Relaxed surfaces of Ag4In4Cd8TeSe15 (Pm)

Miller indices refer to the conventional cell with roughly a = 8.6 Å, b = 8.6 Å, c = 12.0 Å, beta = 90.0°. A slab's termination, or an adsorbate's site, needn't be the most stable one. Unless it was free, the lattice is the bulk crystal's, which may come from another functional.

A (100) slab (8 Ag, 16 Cd, 8 In, 30 Se and 2 Te atoms), relaxed in r2SCAN with the first 32 atoms held:
64
Lattice="8.7325 0 0 0 12.0992 0 0 0 29.7534" pbc="T T F"
Cd 2.19 3.007 11.639
Cd 6.543 3.007 11.639
Se 4.366 4.545 11.596
Cd 2.191 9.085 11.626
Cd 6.542 9.085 11.626
Se 0 10.593 11.601
Se 4.366 10.597 11.647
Se 0 4.53 11.668
Se 2.228 1.447 13.804
Se 6.504 1.447 13.804
Ag 4.366 6.024 13.824
In 0 6.08 13.76
Se 2.163 7.537 13.782
Se 6.569 7.537 13.782
Ag 0 12.078 13.822
In 4.366 12.06 13.789
Se 4.366 10.57 15.93
Cd 2.263 2.909 16.017
Cd 6.47 2.909 16.017
Se 4.366 4.53 16.032
Cd 2.179 9.048 15.973
Cd 6.553 9.048 15.973
Se 0 10.581 16.031
Te 0 4.552 16.069
Ag 4.366 12.025 18.144
Se 2.163 1.415 18.215
Se 6.569 1.415 18.215
In 4.366 6.014 18.181
Se 2.252 7.549 18.175
Se 6.481 7.549 18.175
In 0 12.056 18.185
Ag 0 6.165 18.331
Te 0 4.66 6.652
Se 4.366 10.617 6.864
Se 4.366 4.629 7.333
Se 0 10.659 7.327
Cd 2.086 3.407 7.85
Cd 6.646 3.407 7.85
Cd 2.314 9.48 7.861
Cd 6.419 9.48 7.861
Ag 0 5.674 9.212
Ag 4.366 11.76 9.199
In 0 0.023 9.464
Se 2.226 1.396 9.515
Se 6.507 1.396 9.515
In 4.366 6.089 9.468
Se 2.138 7.457 9.513
Se 6.594 7.457 9.513
Se 4.366 4.48 20.28
Se 0 10.527 20.291
Cd 2.188 2.936 20.432
Cd 6.545 2.936 20.432
Se 0 4.463 20.383
Cd 2.188 9 20.436
Cd 6.544 9 20.436
Se 4.366 10.528 20.357
Ag 0 0.463 21.943
Ag 4.366 6.508 21.939
In 4.366 0.411 21.967
In 0 6.46 21.974
Se 2.233 1.561 22.682
Se 6.499 1.561 22.682
Se 2.137 7.608 22.675
Se 6.595 7.608 22.675

A (100) slab (8 Ag, 16 Cd, 8 In, 30 Se and 2 Te atoms), relaxed in r2SCAN with the first 32 atoms held:
64
Lattice="8.7325 0 0 0 12.0992 0 0 0 29.7841" pbc="T T F"
In 0 6.08 11.546
Se 2.228 1.447 11.589
Se 6.504 1.447 11.589
Ag 4.366 6.024 11.609
Se 2.163 7.537 11.567
Se 6.569 7.537 11.567
Ag 0 12.078 11.607
In 4.366 12.06 11.574
Se 4.366 10.57 13.715
Cd 2.263 2.909 13.802
Cd 6.47 2.909 13.802
Se 4.366 4.53 13.817
Cd 2.179 9.048 13.758
Cd 6.553 9.048 13.758
Se 0 10.581 13.816
Te 0 4.552 13.855
Ag 4.366 12.025 15.93
Se 2.163 1.415 16
Se 6.569 1.415 16
In 4.366 6.014 15.966
Se 2.252 7.549 15.96
Se 6.481 7.549 15.96
In 0 12.056 15.97
Ag 0 6.165 16.116
Se 4.366 4.526 18.111
Cd 2.191 9.066 18.141
Cd 6.542 9.066 18.141
Se 0 10.574 18.115
Cd 2.19 2.988 18.154
Cd 6.543 2.988 18.154
Se 0 4.511 18.183
Se 4.366 10.578 18.161
Se 2.124 1.588 7.11
Se 6.609 1.588 7.11
Se 2.242 7.615 7.09
Se 6.491 7.615 7.09
In 0 0.426 7.831
Ag 4.366 0.506 7.82
Ag 0 6.533 7.805
In 4.366 6.46 7.825
Cd 2.192 9.014 9.326
Cd 6.54 9.014 9.326
Cd 2.175 2.961 9.363
Cd 6.557 2.961 9.363
Se 4.366 4.479 9.442
Se 0 10.532 9.431
Se 0 4.508 9.467
Se 4.366 10.557 9.454
Se 2.23 7.435 20.244
Se 6.502 7.435 20.244
Se 2.147 1.368 20.273
Se 6.586 1.368 20.273
In 0 6.063 20.314
In 4.366 12.086 20.302
Ag 4.366 5.685 20.568
Ag 0 11.727 20.565
Cd 2.051 9.451 21.902
Cd 6.682 9.451 21.902
Cd 2.358 3.345 21.959
Cd 6.375 3.345 21.959
Se 4.366 10.626 22.442
Te 0 4.652 22.72
Se 4.366 4.565 22.916
Se 0 10.587 22.902

A (010) slab (8 Ag, 16 Cd, 8 In, 30 Se and 2 Te atoms), relaxed in r2SCAN with the first 32 atoms held:
64
Lattice="8.7296 0 0 0.026 12.0991 0 0 0 29.7019" pbc="T T F"
Ag 4.327 0.046 11.566
In 8.701 0.021 11.566
Se 2.115 1.506 11.566
Se 6.561 1.488 11.566
Ag 0.019 6.057 11.566
In 4.376 6.057 11.566
Se 2.231 7.545 11.566
Se 6.524 7.54 11.566
Cd 6.544 3 13.742
Se 4.367 4.522 13.681
Cd 6.57 9.078 13.743
Cd 2.219 9.167 13.67
Se 8.738 10.634 13.704
Cd 2.162 3.027 13.753
Se 8.703 4.543 13.769
Se 4.42 10.656 13.769
Ag 0.004 0.002 15.933
In 4.367 0.015 15.933
Se 2.216 1.495 15.933
Se 6.516 1.492 15.933
Ag 4.525 5.905 15.933
In 8.685 6.001 15.933
Te 2.268 7.524 15.933
Se 6.596 7.555 15.933
Cd 2.162 3.027 18.112
Cd 6.544 3 18.123
Se 8.703 4.543 18.096
Cd 6.57 9.078 18.122
Se 4.42 10.656 18.096
Se 4.367 4.522 18.184
Cd 2.219 9.167 18.195
Se 8.738 10.634 18.161
Te 2.164 7.693 6.804
Se 2.217 1.578 7.085
Se 6.476 1.576 7.087
Se 6.549 7.653 7.086
In 8.666 6.453 7.734
In 4.346 0.43 7.82
Ag 8.711 0.481 7.82
Ag 4.363 6.461 7.794
Cd 2.153 2.978 9.316
Cd 6.538 2.963 9.327
Cd 2.194 8.997 9.301
Cd 6.56 9.034 9.33
Se 8.705 4.513 9.4
Se 4.369 10.551 9.435
Se 4.351 4.495 9.484
Se 8.747 10.557 9.483
Se 2.212 1.428 20.249
Se 6.595 7.477 20.248
In 8.715 0.056 20.304
Se 6.499 1.434 20.278
In 4.368 6.103 20.292
Se 2.156 7.496 20.283
Ag 0.017 5.744 20.524
Ag 4.383 11.794 20.555
Cd 2.059 3.466 21.888
Cd 6.688 3.479 21.9
Cd 2.331 9.517 21.937
Cd 6.429 9.509 21.894
Se 4.369 4.644 22.433
Se 8.74 10.686 22.439
Se 0.014 4.622 22.875
Se 4.391 10.662 22.897

A (11-2) slab (12 Ag, 24 Cd, 12 In, 45 Se and 3 Te atoms), relaxed in r2SCAN with the first 32 atoms held:
96
Lattice="12.3476 0 0 0.0226 17.2742 0 0 0 25.3596" pbc="T T F"
Cd 3.107 2.278 11.55
Cd 9.271 2.307 11.541
Se 10.797 4.473 11.547
Se 4.67 13.083 11.524
Ag 9.171 15.422 11.53
Se 4.665 0.119 11.556
Se 10.853 0.173 11.579
Se 4.609 4.478 11.562
In 3.088 6.6 11.571
In 9.284 6.58 11.56
Se 4.599 8.727 11.615
Se 10.788 8.706 11.564
Cd 9.201 10.832 11.594
Cd 3.098 10.931 11.567
Te 10.767 13.149 11.566
Ag 3.097 15.245 11.567
In 6.207 0.181 13.658
In 12.342 0.169 13.726
Se 1.496 2.307 13.673
Se 7.724 2.302 13.698
Cd 6.189 4.477 13.708
Cd 12.348 4.503 13.695
Se 7.769 6.623 13.682
Se 1.569 6.65 13.69
Ag 6.205 8.761 13.735
Ag 12.349 8.813 13.725
Cd 6.176 13.127 13.723
Se 1.534 15.318 13.726
Se 7.707 15.312 13.733
Se 1.592 10.955 13.77
Se 7.715 10.95 13.797
Cd 0.054 13.116 13.835
Te 4.891 8.634 6.783
Se 4.598 4.335 6.919
Se 10.763 4.376 6.92
Se 10.986 8.642 7.019
Se 10.985 13.064 7.119
Se 4.645 0.142 7.152
Se 10.812 0.129 7.212
Se 4.835 13.092 7.165
Ag 3.63 10.826 7.741
In 3.466 2.299 7.816
In 9.662 2.321 7.833
Cd 3.442 6.563 7.753
Cd 9.658 6.623 7.798
Ag 9.82 10.8 7.799
Cd 9.68 15.116 7.918
Cd 3.527 15.158 7.901
Ag 5.908 4.521 9.19
Ag 12.094 4.499 9.18
Cd 6.178 0.13 9.341
Cd 6.043 8.753 9.303
Cd 12.259 8.762 9.27
In 0.023 12.946 9.278
Cd 0.029 0.093 9.377
Se 1.486 2.344 9.42
Se 7.656 2.363 9.412
Se 1.577 10.868 9.383
Se 7.708 10.865 9.4
In 6.155 12.943 9.36
Se 7.594 15.182 9.432
Se 1.502 6.533 9.498
Se 7.678 6.541 9.504
Se 1.48 15.165 9.46
Se 10.754 0.235 15.791
Se 10.737 4.424 15.823
Se 4.532 8.851 15.795
Se 10.685 8.887 15.788
Te 4.557 0.27 15.907
Se 4.588 4.424 15.857
Cd 3.104 6.652 15.888
Cd 9.281 6.671 15.889
In 3.084 11.06 15.932
In 9.22 11.097 15.947
Se 4.636 13.14 15.899
Se 10.815 13.142 15.962
Cd 9.197 15.278 16.013
Ag 8.989 2.273 16.071
Ag 2.683 2.366 16.084
Cd 2.921 15.194 16.064
Cd 0.392 8.893 17.339
In 0.364 4.447 17.432
In 6.587 4.46 17.446
Cd 6.572 8.917 17.363
Cd 0.365 0.138 17.524
Ag 6.74 13.305 17.498
Cd 6.742 0.189 17.62
Ag 0.573 13.206 17.562
Se 1.546 6.619 18.06
Se 7.741 6.65 18.073
Se 1.734 10.928 18.112
Se 7.863 10.987 18.119
Se 1.676 15.381 18.334
Se 8.018 15.374 18.32
Se 1.437 2.404 18.394
Se 7.794 2.482 18.401

A (112) slab (12 Ag, 24 Cd, 12 In, 45 Se and 3 Te atoms), relaxed in r2SCAN with the first 32 atoms held:
96
Lattice="12.3476 0 0 0.0143 17.3005 0 0 0 25.4334" pbc="T T F"
Ag 0.048 4.049 11.529
Se 4.631 6.222 11.518
Se 10.789 6.17 11.537
Se 4.627 1.896 11.609
Se 10.815 1.911 11.604
Ag 6.191 4.058 11.581
Cd 0.068 8.273 11.563
Cd 6.191 8.386 11.577
Te 10.781 10.541 11.642
Se 4.684 10.585 11.577
In 6.203 12.708 11.574
In 0.068 12.775 11.587
Se 4.714 14.854 11.622
Se 10.873 14.878 11.568
Cd 0.033 17.063 11.59
Cd 6.221 17.051 11.563
Cd 3.043 6.148 13.642
In 3.107 1.844 13.73
In 9.303 1.855 13.71
Se 1.558 3.943 13.716
Se 7.783 3.969 13.721
Cd 9.288 6.173 13.742
Ag 3.111 10.498 13.737
Se 1.585 12.692 13.707
Se 7.704 12.717 13.712
Cd 9.315 14.841 13.726
Se 1.602 17.025 13.737
Se 7.801 17.034 13.709
Se 1.548 8.338 13.767
Se 7.721 8.331 13.761
Cd 3.131 14.849 13.756
Ag 9.185 10.532 13.916
Te 4.597 14.934 6.722
Se 4.422 10.605 7.028
Se 10.659 10.688 6.976
Se 10.889 14.948 6.962
Se 4.491 6.203 7.148
Se 4.657 1.941 7.231
Se 10.837 1.88 7.24
Se 10.678 6.23 7.204
Ag 5.615 8.479 7.798
Ag 11.798 8.539 7.793
Cd 5.776 12.613 7.779
Cd 11.979 12.687 7.826
In 5.844 17.054 7.813
In 12.008 16.992 7.876
Cd 5.835 4.189 7.956
Cd 11.98 4.161 7.961
Cd 9.312 10.536 9.184
Ag 3.451 14.823 9.24
Ag 9.542 14.794 9.216
In 3.166 6.351 9.335
Cd 3.185 10.542 9.307
Cd 3.104 1.91 9.404
Cd 9.279 1.911 9.411
In 9.316 6.349 9.371
Se 1.573 8.396 9.388
Se 7.713 8.391 9.39
Se 7.82 16.972 9.429
Se 1.708 4.135 9.486
Se 7.869 4.129 9.523
Se 1.64 12.8 9.502
Se 7.754 12.776 9.472
Se 1.657 16.969 9.466
Se 4.679 1.748 15.817
Se 10.89 1.77 15.778
Se 4.794 10.458 15.798
Se 10.977 10.457 15.849
Se 10.833 6.148 15.899
In 0.053 8.216 15.928
Cd 0.047 12.669 15.896
Cd 6.173 12.69 15.912
Se 4.73 14.935 15.893
Se 10.915 14.903 15.864
Cd 6.363 3.915 16.031
Cd 0.104 4.01 16.008
Te 4.552 6.085 16.022
In 6.272 8.252 15.954
Ag 0.327 17.046 16.109
Ag 6.522 17.058 16.078
Cd 2.743 10.389 17.352
Cd 8.92 10.441 17.392
In 8.916 14.873 17.45
Cd 8.945 1.845 17.509
Cd 2.686 1.863 17.502
Ag 8.727 6.041 17.521
In 2.729 14.874 17.476
Ag 2.318 6.033 17.685
Se 1.333 8.404 18.149
Se 7.639 8.358 18.123
Se 1.589 12.674 18.08
Se 7.74 12.7 18.084
Se 1.257 3.799 18.323
Se 7.626 3.86 18.296
Se 1.608 16.912 18.395
Se 7.811 16.921 18.364
